Relaxed surfaces of PbGeS2 (P21/c)

Miller indices refer to the conventional cell with roughly a = 5.9 Å, b = 11.6 Å, c = 5.8 Å, beta = 88.3°. A slab's termination, or an adsorbate's site, needn't be the most stable one. Unless it was free, the lattice is the bulk crystal's, which may come from another functional.

A (010) slab (4 Ge, 4 Pb and 8 S atoms), relaxed in r2SCAN:
16
Lattice="5.8738 0 0 0.0823 5.9259 0 0 0 23.2397" pbc="T T F"
Pb 5.228 4.051 7.305
Ge 2.438 1.265 7.515
S 2.392 3.665 7.575
S 4.855 0.944 7.742
S 1.918 0.958 9.853
Ge 5.404 1.266 10.044
S 5.338 3.676 9.968
Pb 2.272 4.126 10.304
Pb 3.684 1.8 12.936
Ge 0.552 4.66 13.196
S 0.618 2.25 13.272
S 4.038 4.968 13.387
S 1.101 4.981 15.498
S 3.564 2.261 15.665
Ge 3.518 4.661 15.724
Pb 0.728 1.875 15.935
